Relaxed structures: amorphous Sn52In38Zn10 oxide

A learned potential made each cell by melting and quenching, and DFT then relaxed it at 0 K.

A cell of the glass, with its volume free (In14O63Sn19Zn4), relaxed in r2SCAN+rVV10:
100
Lattice="10.8385 0 0 0 10.8385 0 0 0 10.8385" pbc="T T T"
Sn 3.848 6.556 0.069
In 9.687 9.52 0.119
O 7.228 10.301 0.174
O 3.138 3.076 0.253
In 9.17 6.088 0.281
O 10.692 7.639 0.268
Sn 6.744 8.272 0.301
O 2.699 8.491 0.479
O 2.061 5.817 0.691
In 1.16 3.887 0.884
O 0.187 0.009 0.986
O 3.209 0.366 1.022
O 10.282 2.727 0.982
In 6.295 4.686 1.059
O 7.43 6.637 1.29
Sn 1.751 9.899 1.688
O 4.797 6.159 1.781
Sn 3.773 2.136 1.958
O 10.435 5.363 1.999
Zn 0.944 6.745 2.019
O 5.91 8.809 2.047
Zn 10.007 1.22 2.247
O 8.824 9.389 2.176
In 7.05 10.588 2.327
O 7.742 4.202 2.37
O 2.094 3.077 2.659
O 5.094 3.611 2.709
O 5.281 1.006 2.792
O 8.107 1.437 2.807
O 0.755 8.465 2.79
Zn 6.779 7.517 3.176
O 2.727 10.03 3.417
Sn 6.91 2.822 3.556
In 9.093 5.313 3.585
O 2.368 6.122 3.599
In 4.34 5.447 3.71
O 10.638 0.028 3.801
O 8.538 7.298 3.992
Sn 9.722 9.011 4.028
In 1.598 4.222 4.348
O 6.496 10.078 4.318
Sn 4.484 10.541 4.311
O 6.182 6.088 4.445
In 2.134 8.156 4.504
O 3.351 1.428 4.63
O 8.287 3.785 4.81
O 4.283 8.493 4.807
O 10.722 5.266 4.91
In 1.309 0.61 5.099
O 0.737 2.629 5.3
O 0.175 8.073 5.281
O 6.041 2.697 5.385
O 3.511 4.218 5.454
O 8.803 9.404 5.905
O 2.209 9.787 6.036
O 8.324 1.145 6.201
Sn 7.051 10.407 6.221
O 5.045 0.23 6.299
Sn 4.269 2.286 6.264
Sn 6.872 6.455 6.292
O 2.469 6.943 6.35
Sn 0.101 6.452 6.45
Sn 7.867 3.017 6.585
O 6.35 8.408 6.744
Sn 4.217 8.262 6.784
O 8.819 6.662 6.893
O 0.253 0.724 7.069
O 4.944 6.38 7.08
Sn 0.662 2.744 7.302
O 7.001 4.719 7.323
O 1.225 4.781 7.286
Sn 3.246 5.281 7.285
O 2.629 1.923 7.373
O 9.546 3.253 7.75
Zn 9.331 0.592 7.929
In 8.835 8.507 7.931
In 1.211 9.785 7.888
O 4.352 3.685 7.986
O 6.612 2.255 8.065
O 0.246 7.624 8.052
O 7.423 10.336 8.23
O 3.252 8.867 8.342
O 10.116 9.846 8.917
Sn 6.127 3.972 9.04
O 2.943 6.166 9.109
O 0.793 2.626 9.326
O 4.767 0.502 9.478
In 2.825 1.814 9.492
Sn 6.751 0.924 9.641
O 2.014 10.731 9.58
O 8.744 1.372 9.71
In 1.013 6.614 9.699
Sn 9.636 3.138 9.92
O 8.268 7.871 9.902
O 7.989 4.423 10.13
O 10.635 4.951 10.092
Sn 3.713 9.777 10.086
O 5.415 5.449 10.156
O 5.026 8.157 10.179
O 6.033 2.659 10.677

A cell of the glass, with its volume free (In14O62Sn19Zn3), relaxed in r2SCAN+rVV10:
98
Lattice="10.8342 0 0 0 10.8342 0 0 0 10.8342" pbc="T T T"
O 4.198 5.392 0.096
Sn 2.391 6.401 0.085
Sn 4.309 3.353 0.189
O 6.979 6.121 0.326
O 9.763 0.148 0.737
O 0.096 2.371 0.739
In 8.5 9.353 0.701
O 8.16 2.676 0.773
Sn 5.341 6.852 1.206
O 3.459 7.81 1.156
O 6.851 10.407 1.28
Sn 2.551 9.559 1.437
Sn 1.094 3.891 1.559
In 9.018 6.02 1.609
O 5.603 3.278 1.766
O 3.052 3.188 1.853
O 1.744 5.79 1.911
O 9.642 8.028 1.87
O 1.365 0.176 2.122
O 4 10.665 2.234
Sn 10.454 1.16 2.373
O 10.298 4.627 2.536
O 6.315 8.011 2.56
In 7.406 2.64 2.697
O 4.531 5.92 2.839
O 7.643 5.532 3
O 1.755 8.491 3.107
In 5.83 10.019 3.124
In 2.704 1.262 3.325
O 0.986 2.621 3.314
Sn 4.66 3.983 3.408
O 9.736 10.45 3.5
O 9.26 2.294 3.616
Sn 10.578 8.674 3.552
O 6.879 0.867 3.816
In 2.562 6.334 3.753
Sn 7.324 7.123 4.13
O 4.146 2.148 4.427
O 6.394 3.6 4.362
Sn 10.426 3.867 4.396
O 9.346 7.363 4.497
O 3.354 4.627 4.791
O 0.794 5.553 4.835
O 7.104 9.088 4.84
Zn 8.332 0.119 4.889
O 4.427 9.599 4.895
O 1.787 0.248 5.044
Zn 5.99 1.779 5.36
O 0.546 8.588 5.428
Sn 2.502 9.268 5.438
O 3.115 7.333 5.506
O 6.359 6.408 5.64
O 9.249 4.876 5.853
O 0.073 2.708 6.005
Sn 10.565 6.703 6.091
In 3.436 3.146 6.242
In 6.835 4.553 6.34
O 9.371 0.058 6.445
Sn 5.759 9.177 6.396
O 7.844 2.643 6.557
O 6.043 0.316 6.656
In 0.494 0.697 6.705
O 5.362 3.061 6.934
O 2.257 1.889 7.448
Sn 9.533 3.344 7.359
Sn 3.26 6.549 7.373
O 1.273 7.112 7.509
O 9.467 7.446 7.539
O 5.008 7.564 7.547
O 2.805 9.689 7.462
O 2.913 4.61 7.744
O 7.089 8.901 7.846
O -0.001 4.726 8.104
In 9.027 9.603 8.07
In 6.605 1.663 8.271
O 7.235 5.513 8.399
O 0.241 10.057 8.367
O 10.786 2.069 8.713
Sn 1.509 3.46 8.806
In 3.211 0.573 8.855
Sn 1.597 8.704 8.876
O 8.411 2.985 9.003
Sn 6.715 7.325 9.025
O 8.166 0.337 9.322
O 5.151 0.464 9.302
In 10.047 6.463 9.281
O 3.099 7.295 9.258
O 5.784 3.133 9.762
O 2.879 2.401 9.946
O 8.573 8.111 9.867
Sn 9.377 1.688 10.284
In 7.438 4.293 10.294
O 2.423 9.992 10.293
O 0.73 7.551 10.366
O 1.484 4.622 10.469
O 5.652 8.224 10.461
Zn 5.808 10.17 10.574
O 9.452 5.129 10.669

A cell of the glass, with its volume free (In14O63Sn19Zn4), relaxed in r2SCAN+rVV10:
100
Lattice="10.9931 0 0 0 10.9931 0 0 0 10.9931" pbc="T T T"
O 2.158 3.766 0.05
O 4.721 3.717 0.062
Sn 6.443 2.639 0.361
O 2.717 1.233 0.745
O 10.935 1.678 0.663
In 9.551 4.862 0.683
O 0.091 8.311 0.679
In 8.913 8.386 0.837
O 4.651 9.719 0.766
O 5.141 6.408 1.058
O 7.453 4.177 1.243
O 7.709 1.335 1.316
Sn 3.84 7.975 1.527
Sn 1.429 2.68 1.685
O 2.618 6.268 1.662
O 5.168 1.867 1.877
O 0.256 4.363 1.862
Sn 6.908 6.06 1.931
O 7.139 8.091 1.904
O 2.43 9.503 2.035
Sn 3.93 0.138 2.051
In 9.683 0.955 2.145
O 8.989 6.079 2.298
O 9.736 9.874 2.254
Sn 0.543 8.978 2.534
O 2.645 3.674 2.986
Sn 6.674 1.284 3.142
O 0.622 1.426 3.095
Sn 1.534 5.437 3.103
O 5.656 10.601 3.087
O 0.303 7.158 3.374
O 4.568 8.07 3.369
O 3.257 0.866 3.837
O 8.538 1.362 3.824
O 6.204 5.65 3.761
In 6.603 8.876 3.783
Sn 9.637 6.266 4.216
O 8.359 7.828 4.431
O 0.75 9.822 4.367
O 5.973 2.488 4.526
In 3.897 2.879 4.52
O 0.048 4.727 4.457
O 2.502 6.104 4.687
Sn 1.467 0.722 4.804
In 4.545 6.519 4.819
Zn 6.763 4.177 5.087
O 8.471 5.075 5.355
O 7.05 10.421 5.376
O 10.654 1.528 5.632
O 2.085 2.558 5.631
O 4.713 4.405 5.706
O 5.891 8.072 5.694
In 8.617 0.736 5.794
Sn 0.34 3.481 5.952
In 7.658 6.924 6.192
O 10.097 7.183 6.17
In 0.273 9.025 6.232
Zn 2.131 6.39 6.57
O 1.588 10.783 6.688
O 9.622 10.167 6.833
O 7.827 2.329 6.904
O 3.957 6.682 6.902
Sn 5.891 9.712 6.897
O 4.662 0.358 6.966
O 0.82 5.036 7.247
O 6.584 5.448 7.33
Zn 0.125 0.847 7.587
O 1.262 7.797 7.627
Sn 4.606 4.99 7.709
O 10.787 2.855 7.798
In 6.08 1.717 7.962
O 7.56 8.074 8.03
Zn 3.177 10.409 7.97
Sn 10.55 6.591 8.06
O 4.496 3.018 8.242
O 7.12 10.792 8.222
O 8.906 5.488 8.337
In 8.853 3.339 8.468
O 4.791 9.204 8.522
Sn 8.858 9.779 8.712
O 2.918 4.925 9.007
O 1.844 2.022 9.113
Sn 7.188 6.354 9.112
O 10.133 8.286 9.122
O 10.127 0.313 9.192
Sn 1.019 4.059 9.281
O 7.168 2.909 9.522
O 5.316 5.839 9.487
O 2.024 10.026 9.513
O 0.489 6.024 9.781
In 1.337 8.081 9.934
Sn 3.593 2.402 10.043
O 5.243 1.144 10.113
O 10.158 3.711 10.115
In 5.839 10.05 10.114
In 0.895 0.471 10.344
O 7.865 9.584 10.474
O 3.227 7.506 10.579
Sn 3.717 5.52 10.858
O 8.119 6.482 10.89

A cell of the glass, with its volume free (In14O62Sn19Zn3), relaxed in r2SCAN+rVV10:
98
Lattice="10.7215 0 0 0 10.7215 0 0 0 10.7215" pbc="T T T"
Sn 10.713 1.627 0.088
Sn 7.653 5.276 0.155
O 8.065 9.167 0.666
O 9.735 4.72 0.802
O 8.786 1.925 0.922
O 3.823 2.685 0.935
O 2.984 7.378 0.976
O 6.341 0.729 1.063
O 10.648 7.615 1.212
O 6.762 3.667 1.365
O 5.582 8.021 1.355
O 10.622 10.56 1.428
In 4.207 0.692 1.507
O 4.151 5.15 1.664
In 1.687 8.775 1.723
O 8.008 6.395 1.814
O 0.837 2.33 1.869
In 2.128 4.09 2.013
In 8.355 0.136 2.062
Sn 9.977 5.997 2.371
Sn 4.199 7.004 2.541
Sn 7.214 8.172 2.504
O 2.481 10.651 2.528
Sn 5.012 3.618 2.59
Zn 8.243 3.078 2.666
O 1.148 5.664 2.952
O 4.956 1.62 3.18
O 8.985 8.863 3.175
O 6.761 10.081 3.214
Sn 0.804 0.842 3.263
O 9.564 4.146 3.485
O 2.671 8.164 3.522
O 9.556 1.088 3.696
O 3.205 3.344 3.679
O 5.878 7.451 3.751
O 6.225 4.57 3.897
O 3.829 5.887 4.193
O 7.287 2.092 4.254
O 9.644 6.528 4.302
O 0.586 9.772 4.323
Sn 5.801 0.456 4.538
Sn 9.823 8.469 4.921
In 2.118 6.58 4.956
O 1.78 1.369 5.148
Zn 5.502 6.141 5.073
In 2.517 9.682 5.12
Sn 10.275 4.73 5.258
O 4.586 9.773 5.292
Sn 8.681 1.393 5.524
O 1.515 4.623 5.625
Sn 3.004 3.151 5.682
In 6.308 3.571 5.651
O 4.888 1.849 5.91
O 0.544 7.587 5.981
O 7.01 0.1 6.177
O 9.989 2.846 6.164
O 8.469 8.458 6.341
O 4.475 4.369 6.419
O 2.955 8.03 6.446
O 9.804 0.218 6.671
O 5.703 6.948 6.791
O 7.462 2.406 6.976
O 9.738 5.43 7.015
O 7.165 4.99 7.09
Sn 4.787 8.657 7.112
In 0.786 1.353 7.207
O 2.416 2.62 7.616
O 1.658 10.136 7.588
Sn 5.808 1.185 7.653
In 8.086 6.9 7.681
In 8.751 3.77 7.927
In 0.939 8.091 7.938
O 4.377 10.524 7.913
In 8.443 10.011 8
In 5.376 5.31 8.171
O 6.66 8.817 8.323
O 9.635 8.374 8.775
O 7.217 0.72 9.011
O 1.288 6.374 9.039
O 3.898 8.151 8.964
O 5.066 2.322 9.179
O 10.384 3.054 9.19
O 3.803 4.898 9.337
Sn 2.821 10.156 9.286
O 8.98 5.805 9.368
O 9.924 0.196 9.596
O 7.433 3.703 9.584
Sn 3.171 3.023 9.66
Sn 0.095 5.014 9.809
O 6.395 6.405 9.765
O 1.98 1.286 9.931
Zn 3.029 6.559 9.999
In 5.729 8.599 10.163
O 1.338 9.074 10.167
Sn 6.909 2.062 10.533
O 1.662 4.073 10.662
Sn 9.993 9.111 10.655
O 4.179 10.096 10.705

A cell of the glass, with its volume free (In14O63Sn19Zn4), relaxed in r2SCAN+rVV10:
100
Lattice="10.8243 0 0 0 10.8243 0 0 0 10.8243" pbc="T T T"
O 7.113 0.298 0.012
Sn 1.256 6.692 0.226
In 0.976 1.01 0.328
Sn 9.303 3.859 0.311
In 8.248 7.454 0.318
O 3.407 5.896 0.367
O 9.682 1.868 0.721
In 4.498 7.815 0.724
In 5.124 0.445 1.014
O 3.075 0.256 1.065
Sn 4.784 4.661 1.521
Sn 8.418 0.542 1.627
O 8.572 9.407 1.655
O 0.491 10.202 1.677
O 5.434 9.279 1.948
Sn 2.321 9.538 1.98
O 4.228 2.612 2.062
O 0.4 6.902 2.102
O 1.019 2.14 2.188
O 9.24 4.359 2.177
O 2.943 7.768 2.327
O 6.638 1.18 2.401
O 5.247 6.525 2.407
O 7.869 7.087 2.385
O 6.365 4.025 2.664
O 3.091 4.909 2.707
In 9.749 8.227 2.894
Zn 10.11 2.931 3.126
Sn 2.437 3.082 3.206
O 9.404 1.059 3.395
Sn 6.309 8.09 3.378
Zn 0.537 0.453 3.45
In 7.911 5.197 3.559
Sn 5.627 2.367 3.699
Zn 0.41 5.953 3.831
In 3.389 6.581 3.942
O 2.301 10.129 3.932
O 0.844 4.14 4.032
O 10.398 9.535 4.345
O 9.512 6.609 4.438
O 4.81 0.6 4.466
O 3.884 3.097 4.639
O 7.289 9.36 4.636
O 1.629 1.786 4.723
O 9.035 3.735 4.795
O 4.75 8.076 4.768
O 6.827 6.442 5.003
O 1.599 7.122 5.123
Zn 1.207 9.006 5.238
O 6.254 3.557 5.316
In 8.936 10.693 5.25
Sn 3.069 0.521 5.52
O 7.33 1.149 5.56
In 0.369 3.201 5.841
O 3.922 5.58 5.784
In 5.935 10.378 5.965
Sn 7.953 2.952 6.291
In 8.507 6.635 6.313
O 1.394 10.593 6.348
Sn 5.271 6.96 6.4
Sn 4.573 3.735 6.47
O 9.73 1.872 6.653
O 4.01 9.913 6.792
O 4.039 1.76 6.936
O 0.478 4.779 7.1
In 1.124 6.705 7.163
O 6.782 8.003 7.216
O 9.649 10.065 7.2
O 8.264 4.74 7.351
O 9.934 7.273 7.564
Sn 0.249 0.605 7.737
O 1.311 2.296 7.684
O 5.626 5.344 7.721
O 6.469 2.829 7.829
O 4.072 7.495 8.046
O 6.652 10.668 8.004
O 1.289 8.594 8.077
O 3.419 3.911 8.199
Sn 3.107 9.224 8.672
Sn 3.282 1.914 8.84
Sn 10.137 8.842 8.83
O 2.312 0.189 9
In 1.142 4.064 8.952
Sn 7.052 4.613 9.012
Sn 6.416 8.891 8.995
O 1.855 6.066 9.115
Sn 6.764 1.412 9.237
In 4.024 5.677 9.21
O 8.283 8.844 9.582
O 10.589 10.79 9.579
O 8.047 2.955 9.776
O 4.741 9.556 9.884
O 4.921 1.636 9.972
O 2.019 2.616 10.251
O 6.187 7.323 10.296
O 5.501 4.511 10.397
O 8.294 5.47 10.362
O 10.392 7.667 10.477
O 0.224 4.722 10.717
O 2.462 8.417 10.711
